Relaxed structures from a DFT study of the aqueous equilibrium [Cu(OH)(H2O)5]⁺ ⇌ [Cu(OH)2(H2O)3] + H2O + H⁺

They can include metastable forms and fragments. Learned potentials proposed many of the starting structures.

A dissolved species (1 Cu, 9 H and 5 O atoms, charge +1, doublet), relaxed in B3LYP-D4 in a continuum of water:
15
pbc="F F F"
Cu -0.34 0.394 0.114
O 1.276 1.387 0.938
O 0.774 -1.122 -1.181
O -0.221 -0.875 1.695
O -0.717 1.706 -1.173
O -2.265 -0.331 -0.15
H 1.612 2.121 0.397
H 2.047 0.821 1.114
H 1.583 -1.473 -0.776
H 1.068 -0.723 -2.016
H -0.599 -1.756 1.533
H 0.678 -1.036 2.028
H 0.071 2.232 -1.371
H -2.347 -1.299 -0.144
H -2.618 -0.045 -1.009

A dissolved species (1 Cu, 7 H and 4 O atoms, charge +1, doublet), relaxed in B3LYP-D4 in a continuum of water:
12
pbc="F F F"
Cu -0.003 0.268 0.072
O 0.118 -1.146 -1.348
O 0.018 1.616 1.356
O 1.91 0.766 -0.382
O -1.962 -0.17 0.251
H -0.837 1.713 1.8
H 0.997 -1.526 -1.516
H 2.533 0.031 -0.518
H -2.193 -1.113 0.182
H -0.492 -1.901 -1.284
H -2.387 0.144 1.068
H 2.297 1.318 0.319

A dissolved species (1 Cu, 11 H and 6 O atoms, charge +1, doublet), relaxed in B3LYP-D4 in a continuum of water:
18
pbc="F F F"
Cu -0.149 -0.119 -0.04
O 2.077 -0.056 -0.262
O -0.02 1.872 0.369
O -2.352 0.163 0.274
O -0.356 -1.946 -0.434
O 0.072 -0.492 2.146
O -0.391 0.498 -2.167
H 2.35 -0.232 -1.177
H 0.516 -2.322 -0.627
H 0.844 2.127 0.734
H -2.715 -0.55 0.824
H 0.181 1.239 -2.425
H 0.261 -1.434 2.287
H -2.824 0.084 -0.571
H -0.147 -0.227 -2.763
H -0.676 2.166 1.023
H 0.82 -0.022 2.547
H 2.509 -0.75 0.262

A dissolved species (1 Cu, 9 H and 5 O atoms, charge +1, doublet), relaxed in B3LYP-D4 in a continuum of water:
15
pbc="F F F"
Cu 0 -0.097 0.524
O 2.059 0.081 0.437
O -0.439 -0.481 -1.681
O -0.061 1.903 0.17
O 0.008 -1.862 1.161
O -1.945 0.08 1.22
H 2.385 0.594 -0.322
H -0.925 2.239 -0.124
H 0.843 -2.304 0.947
H -2.324 -0.801 1.375
H -0.231 -1.394 -1.937
H 0.085 0.071 -2.284
H 2.529 -0.768 0.393
H -2.562 0.527 0.616
H 0.577 2.213 -0.495

A dissolved species (1 Cu, 11 H and 6 O atoms, charge +1, doublet), relaxed in B3LYP-D4 in a continuum of water:
18
pbc="F F F"
Cu -0.181 -0.143 -0.015
O 1.955 -0.068 -0.269
O -0.123 1.854 0.395
O -2.3 0.02 0.301
O -0.377 -1.972 -0.41
O 0.158 -0.483 2.263
O -0.397 0.535 -2.239
H 2.233 -0.437 -1.124
H 0.501 -2.368 -0.513
H 0.786 2.192 0.464
H -2.717 -0.844 0.151
H 0.204 1.253 -2.493
H 0.352 -1.422 2.413
H -2.721 0.616 -0.341
H -0.169 -0.198 -2.833
H -0.548 2.084 1.238
H 0.931 -0.014 2.615
H 2.413 -0.606 0.397

A dissolved species (1 Cu, 11 H and 6 O atoms, charge +1, doublet), relaxed in B3LYP-D4 in a continuum of water:
18
pbc="F F F"
Cu -0.144 -0.113 -0.05
O 2.083 -0.059 -0.259
O -0.012 1.878 0.359
O -2.347 0.165 0.259
O -0.353 -1.94 -0.448
O 0.074 -0.488 2.139
O -0.391 0.501 -2.176
H 2.356 -0.188 -1.182
H 0.51 -2.304 -0.694
H 0.818 2.124 0.801
H -2.66 -0.401 0.984
H 0.175 1.245 -2.435
H 0.258 -1.431 2.278
H -2.839 -0.142 -0.52
H -0.141 -0.225 -2.771
H -0.722 2.188 0.945
H 0.827 -0.025 2.54
H 2.507 -0.784 0.228

A dissolved species with 12 outer waters (1 Cu, 35 H and 18 O atoms, charge +1, doublet), relaxed in B3LYP-D4 in a continuum of water:
54
pbc="F F F"
Cu -0.492 0.319 -0.253
O 1.988 0.738 -0.51
O -0.75 2.263 0.246
O -2.914 0.114 0.26
O -0.369 -1.522 -0.835
O -0.106 -0.163 1.718
O -0.846 0.921 -2.209
H 2.314 0.175 -1.248
H 0.413 -1.951 -0.444
H 0.054 2.795 0.031
H -3.024 -0.859 0.187
H -0.43 1.787 -2.486
H -0.664 -0.919 2.051
H -3.31 0.49 -0.56
H -0.517 0.232 -2.834
H -0.889 2.357 1.225
H 0.842 -0.449 1.817
H 2.319 0.302 0.306
O 0.204 3.274 -2.929
H 0.815 3.45 -2.175
H 0.772 3.212 -3.712
O 4.212 -0.961 3.821
H 4.082 -1.739 4.386
H 5.147 -1.001 3.565
O 0.186 -1.321 -3.34
H -0.247 -1.965 -3.918
H -0.073 -1.55 -2.382
O 2.73 -1.113 -2.435
H 1.902 -1.232 -2.963
H 3.461 -1.067 -3.068
O 2.471 -0.84 1.692
H 3.111 -0.926 2.437
H 2.538 -1.648 1.133
O -2.525 -2.612 0.108
H -1.667 -2.295 -0.331
H -2.856 -3.366 -0.4
O -1.101 2.137 2.933
H -0.646 1.284 2.766
H -2.057 1.889 2.924
O -3.605 1.152 -2.201
H -2.629 1.147 -2.336
H -3.854 2.089 -2.191
O -1.627 -2.189 2.629
H -2.063 -2.471 1.788
H -2.343 -1.846 3.185
O -3.714 1.326 2.559
H -4.057 0.661 3.174
H -3.492 0.829 1.731
O 1.604 3.357 -0.604
H 1.959 2.43 -0.552
H 2.233 3.937 -0.151
O 2.289 -2.741 -0.243
H 2.581 -2.281 -1.064
H 2.642 -3.641 -0.3

A dissolved species with 12 outer waters (1 Cu, 35 H and 18 O atoms, charge +1, doublet), relaxed in B3LYP-D4 in a continuum of water:
54
pbc="F F F"
Cu 0.172 0.269 -0.226
O 2.198 0.563 -0.225
O 0.058 2.236 0.137
O -1.88 0.107 -0.295
O 0.357 -1.633 -0.549
O -0.018 -0.063 2.318
O -0.104 0.914 -2.615
H 2.526 0.488 -1.157
H 1.009 -1.791 -1.253
H 0.673 2.567 0.846
H -2.29 0.29 0.59
H 0.834 1.007 -2.872
H 0.18 -1.022 2.325
H -2.151 -0.794 -0.574
H -0.415 0.111 -3.09
H -0.838 2.613 0.331
H 0.767 0.344 2.744
H 2.68 -0.104 0.322
O 2.691 0.432 -2.867
H 3.508 0.659 -3.334
H 2.482 -0.509 -3.095
O 3.308 -1.125 1.61
H 4.158 -1.587 1.562
H 2.608 -1.819 1.72
O -2.46 3.174 0.46
H -2.592 2.92 -0.481
H -2.742 2.41 1.003
O -4.513 -0.46 3.642
H -4.314 -0.491 4.592
H -4.608 -1.391 3.385
O 2.447 0.859 3.265
H 2.913 0.146 2.762
H 2.736 0.782 4.186
O -2.597 0.882 2.161
H -1.703 0.571 2.432
H -3.25 0.385 2.706
O 1.058 -2.594 1.745
H 0.904 -3.545 1.834
H 0.78 -2.33 0.804
O 1.732 -2.072 -3.171
H 0.819 -1.961 -3.53
H 2.131 -2.799 -3.671
O 1.709 3.179 2.042
H 2.475 3.616 1.639
H 2.075 2.386 2.502
O -1.926 -2.386 -1.453
H -2.202 -3.27 -1.172
H -0.994 -2.226 -1.073
O -0.882 -1.485 -3.786
H -1.377 -1.6 -4.61
H -1.41 -1.921 -3.071
O -2.259 2.695 -2.291
H -2.979 2.274 -2.783
H -1.486 2.098 -2.42

A dissolved species with 12 outer waters (1 Cu, 35 H and 18 O atoms, charge +1, doublet), relaxed in B3LYP-D4 in a continuum of water:
54
pbc="F F F"
Cu -0.889 0.714 0.494
O 1.144 0.588 0.607
O -0.805 2.663 1.032
O -2.901 0.871 0.903
O -1.081 -1.184 0.277
O -0.894 -0.393 3.814
O -0.989 1.358 -1.724
H 1.499 0.074 -0.183
H -0.226 -1.62 0.429
H 0.087 3.042 0.863
H -3.191 0.032 1.327
H -0.54 2.196 -1.91
H -1.621 -0.856 3.343
H -3.373 0.935 0.031
H -0.596 0.69 -2.342
H -0.919 2.652 2.026
H -0.071 -0.719 3.389
H 1.367 0.029 1.398
O 2.079 -0.803 -1.427
H 1.399 -0.791 -2.141
H 2.868 -0.323 -1.786
O -0.024 -0.695 -3.198
H 0.006 -0.732 -4.165
H -0.667 -1.391 -2.9
O 3.289 3.233 -1.961
H 2.755 3.265 -1.13
H 2.689 3.535 -2.66
O -0.183 -4.527 -0.899
H -0.742 -5.044 -0.299
H -0.791 -3.865 -1.307
O 1.491 -1.216 2.569
H 1.529 -1.941 1.894
H 2.3 -1.295 3.097
O -2.837 -1.568 2.156
H -3.333 -2.4 2.145
H -2.152 -1.617 1.419
O 1.869 3.183 0.412
H 1.812 2.206 0.557
H 2.412 3.525 1.139
O -3.732 1.12 -1.647
H -4.216 1.932 -1.862
H -2.789 1.312 -1.858
O 1.614 -2.862 0.418
H 1.862 -2.226 -0.289
H 0.983 -3.492 -0.004
O -1.172 2.308 3.642
H -0.505 2.696 4.228
H -1.052 1.324 3.722
O 4.153 0.668 -2.395
H 3.869 1.604 -2.236
H 4.984 0.569 -1.906
O -1.644 -2.419 -1.929
H -1.525 -1.886 -1.072
H -2.596 -2.458 -2.101

A dissolved species (1 Cu, 9 H and 5 O atoms, charge +1, doublet), relaxed in B3LYP-D4 in a continuum of water:
15
pbc="F F F"
Cu 0.178 0.115 -0.496
O -1.042 0.387 1.42
O 0.157 -1.898 -0.217
O 2.077 0.078 0.327
O -1.388 -0.173 -1.824
O 0.28 1.896 -1.077
H -1.038 1.312 1.714
H -0.696 -0.114 2.176
H -0.728 -2.301 -0.205
H 0.59 -2.199 0.599
H 2.45 0.957 0.508
H 2.14 -0.408 1.167
H -2.115 -0.722 -1.485
H -1.791 0.68 -2.058
H 0.924 2.391 -0.549

A dissolved species (1 Cu, 11 H and 6 O atoms, charge +1, doublet), relaxed in B3LYP-D4 in a continuum of water:
18
pbc="F F F"
Cu -0.143 -0.115 0.035
O 1.782 -0.753 -0.698
O 0.849 -0.145 2.14
O 0.544 1.805 -0.047
O -0.886 -1.835 0.203
O -0.81 0.18 -2.167
O -1.989 0.748 0.735
H 1.709 -1.251 -1.529
H 2.219 -1.36 -0.078
H 0.451 -0.857 2.665
H 0.668 0.663 2.645
H 0.025 2.374 -0.639
H 1.455 1.848 -0.383
H -0.257 -2.486 -0.141
H -1.066 -0.677 -2.543
H -0.092 0.495 -2.74
H -2.589 0.045 1.033
H -1.869 1.321 1.51

A dissolved species (1 Cu, 9 H and 5 O atoms, charge +1, doublet), relaxed in B3LYP-D4 in a continuum of water:
15
pbc="F F F"
Cu -0.052 0.131 0.52
O 2.011 0.057 0.601
O -0.362 -1.073 -1.4
O 0.175 1.827 -0.579
O -2.011 0.735 0.818
O -0.327 -1.211 1.802
H 0.919 1.817 -1.206
H -2.493 0.977 0.009
H -0.282 -2.025 -1.233
H 2.443 0.079 -0.271
H 0.447 -1.789 1.869
H -0.602 2.084 -1.104
H -2.526 0.016 1.222
H 0.3 -0.886 -2.086
H 2.359 -0.739 1.039

A dissolved species (1 Cu, 9 H and 5 O atoms, charge +1, doublet), relaxed in B3LYP-D4 in a continuum of water:
15
pbc="F F F"
Cu -0.383 -0.177 -0.264
O 0.597 1.319 1.157
O -1.093 1.148 -1.685
O 0.251 -1.944 0.592
O -2.117 -0.262 0.453
O 1.372 -0.129 -1.309
H -0.053 1.633 1.806
H 1.311 0.934 1.691
H -0.473 1.864 -1.902
H -1.909 1.586 -1.391
H 1.191 -1.943 0.841
H -0.231 -2.202 1.395
H -2.134 -0.835 1.233
H 1.512 -0.907 -1.876
H 2.159 -0.086 -0.739

A dissolved species with 12 outer waters (1 Cu, 35 H and 18 O atoms, charge +1, doublet), relaxed in B3LYP-D4 in a continuum of water:
54
pbc="F F F"
Cu -0.237 -0.195 -0.03
O 1.164 -1.198 -1.165
O 1.141 -0.508 2.102
O 0.836 1.491 -0.148
O -1.271 -1.808 0.279
O -1.489 0.24 -2.088
O -1.568 0.918 1.109
H 0.86 -2.065 -1.551
H 1.962 -1.381 -0.596
H 0.6 -0.929 2.811
H 1.218 0.42 2.373
H 0.453 2.192 -0.746
H 1.792 1.404 -0.382
H -0.65 -2.53 0.459
H -1.819 -0.644 -2.35
H -0.95 0.592 -2.831
H -2.118 0.31 1.655
H -1.086 1.513 1.752
O -2.656 -1.254 2.381
H -3.551 -1.622 2.398
H -2.194 -1.608 1.549
O 0.143 1.566 -3.882
H 0.011 1.655 -4.837
H 1.018 1.12 -3.759
O -0.338 2.538 2.841
H 0.565 2.728 2.542
H -0.233 2.038 3.691
O -0.28 3.322 -1.756
H -0.157 2.834 -2.601
H -1.214 3.14 -1.502
O 2.405 0.243 -3.14
H 2.872 -0.333 -3.764
H 1.935 -0.361 -2.512
O -2.207 -2.438 -2.076
H -1.956 -2.249 -1.115
H -3.073 -2.871 -2.064
O -2.817 2.352 -0.972
H -2.542 1.582 -1.521
H -2.534 2.047 -0.085
O -0.564 -1.424 4.059
H -1.418 -1.465 3.557
H -0.492 -2.254 4.554
O 3.255 -1.268 0.519
H 3.54 -0.396 0.172
H 2.616 -1.045 1.235
O 3.481 1.204 -0.808
H 3.326 0.965 -1.752
H 4.063 1.979 -0.813
O -0.224 1.08 5.146
H 0.635 1.105 5.595
H -0.327 0.146 4.841
O 0.31 -3.409 -2.429
H 0.427 -4.244 -1.951
H -0.661 -3.224 -2.394

A dissolved species (1 Cu, 6 H and 4 O atoms, doublet), relaxed in B3LYP-D4 in a continuum of water:
11
pbc="F F F"
Cu 0.272 -0.182 0.007
O -1.031 0.343 -1.503
O 1.417 -0.43 1.496
O 0.583 -1.792 -0.944
O -0.17 1.68 0.78
H -1.87 0.745 -1.223
H -1.273 -0.437 -2.029
H 1.848 -1.295 1.446
H 1.239 -2.336 -0.483
H -1.097 1.968 0.736
H 0.081 1.735 1.718

A dissolved species (1 Cu, 8 H and 5 O atoms, doublet), relaxed in B3LYP-D4 in a continuum of water:
14
pbc="F F F"
Cu -0.19 -0.165 -0.226
O 0.727 1.132 1.531
O 1.689 -0.671 -1.093
O -0.268 1.27 -1.467
O -2.194 0.177 0.42
O -0.239 -1.767 0.792
H 1.382 0.607 2.017
H 1.789 -1.622 -1.262
H 0.632 -2.189 0.806
H -2.804 0.365 -0.312
H -0.996 1.866 -1.243
H -2.529 -0.636 0.832
H 1.768 -0.244 -1.962
H 1.232 1.877 1.169

A dissolved species (1 Cu, 4 H and 3 O atoms, doublet), relaxed in B3LYP-D4 in a continuum of water:
8
pbc="F F F"
Cu -0.735 -0.362 0.133
O -1.786 0.452 -1.126
O -0.327 -1.558 1.461
O 0.986 0.7 0.024
H -1.316 0.669 -1.944
H 0.284 -1.204 2.123
H 1.782 0.157 0.162
H 1.112 1.145 -0.832

A dissolved species with 12 outer waters (1 Cu, 32 H and 17 O atoms, doublet), relaxed in B3LYP-D4 in a continuum of water:
50
pbc="F F F"
Cu -0.296 0.227 0.264
O 0.786 0.94 2.047
O 0.986 -0.375 -1.308
O -0.361 2.002 -0.48
O -2.307 0.563 1.096
O -0.492 -1.612 0.799
H 0.937 0.225 2.709
H 0.703 -1.227 -1.74
H 0.369 -2.041 0.953
H -2.86 0.276 0.318
H -0.85 2.579 0.133
H -2.432 -0.099 1.809
H 1.058 0.276 -2.055
H 1.679 1.249 1.755
O -1.769 -1.433 3.03
H -2.306 -2.22 3.204
H -1.273 -1.617 2.161
O -2.035 -2.611 -1.021
H -1.44 -2.296 -0.257
H -2.489 -3.408 -0.709
O 3.195 1.76 0.985
H 3.41 0.873 0.624
H 2.831 2.255 0.214
O 1.099 1.419 -3.363
H 0.127 1.552 -3.343
H 1.455 2.123 -2.777
O 0.214 -2.66 -2.528
H -0.675 -2.761 -2.105
H 0.035 -2.492 -3.466
O -3.402 -0.2 -1.251
H -2.979 -1.09 -1.265
H -2.84 0.365 -1.83
O -2.127 3.271 1.558
H -2.339 2.313 1.482
H -2.892 3.726 1.174
O 1.926 2.98 -1.18
H 1.891 3.947 -1.172
H 1.013 2.662 -0.859
O 2.09 -2.589 1.67
H 2.657 -2.039 1.077
H 2.469 -3.48 1.653
O 3.342 -0.84 -0.031
H 2.54 -0.689 -0.595
H 4.038 -1.142 -0.633
O 0.979 -1.193 3.82
H 0.018 -1.367 3.736
H 1.394 -1.776 3.145
O -1.682 1.543 -2.678
H -2.172 2.329 -2.96
H -1.222 1.8 -1.812

A dissolved species with 12 outer waters (1 Cu, 34 H and 18 O atoms, doublet), relaxed in B3LYP-D4 in a continuum of water:
53
pbc="F F F"
Cu 0.231 0.789 0.413
O 0.859 2.141 2.234
O 2.247 0.551 -0.171
O 0.049 2.259 -0.826
O -1.845 0.618 0.499
O 0.359 -0.804 1.487
H 1.675 1.663 2.503
H 2.308 -0.199 -0.824
H 1.26 -0.942 1.811
H -2.066 -0.039 -0.216
H -0.65 2.856 -0.524
H -2.053 0.163 1.351
H 2.543 1.37 -0.629
H 1.182 3.027 1.937
O -0.199 -0.895 -3.256
H -0.199 0.087 -3.377
H 0.66 -1.097 -2.824
O -0.808 -2.867 0.34
H -1.353 -2.405 -0.342
H -0.323 -2.107 0.791
O -1.317 1.908 3.965
H -1.63 1.013 3.727
H -0.534 2.039 3.385
O -0.236 1.837 -3.412
H -0.174 2.011 -2.423
H -1.114 2.152 -3.673
O 1.906 4.525 1.309
H 2.244 4.165 0.454
H 2.696 4.768 1.814
O -1.837 -0.682 2.938
H -2.259 -1.564 2.844
H -0.925 -0.797 2.54
O 2.199 -1.486 -1.916
H 1.982 -2.376 -1.525
H 2.984 -1.623 -2.468
O 2.449 3.174 -1.015
H 1.463 2.932 -1.024
H 2.65 3.55 -1.884
O 1.438 -3.832 -0.824
H 0.565 -3.562 -0.428
H 1.22 -4.492 -1.499
O -2.16 -1.243 -1.422
H -3.009 -1.453 -1.875
H -1.474 -1.121 -2.132
O -2.753 -3.246 2.244
H -2.041 -3.223 1.553
H -2.497 -3.96 2.846
O 3.205 0.619 2.441
H 4.041 1.1 2.533
H 3.065 0.525 1.472
O -4.594 -1.845 -2.598
H -4.824 -1.249 -3.329
H -4.605 -2.73 -2.996
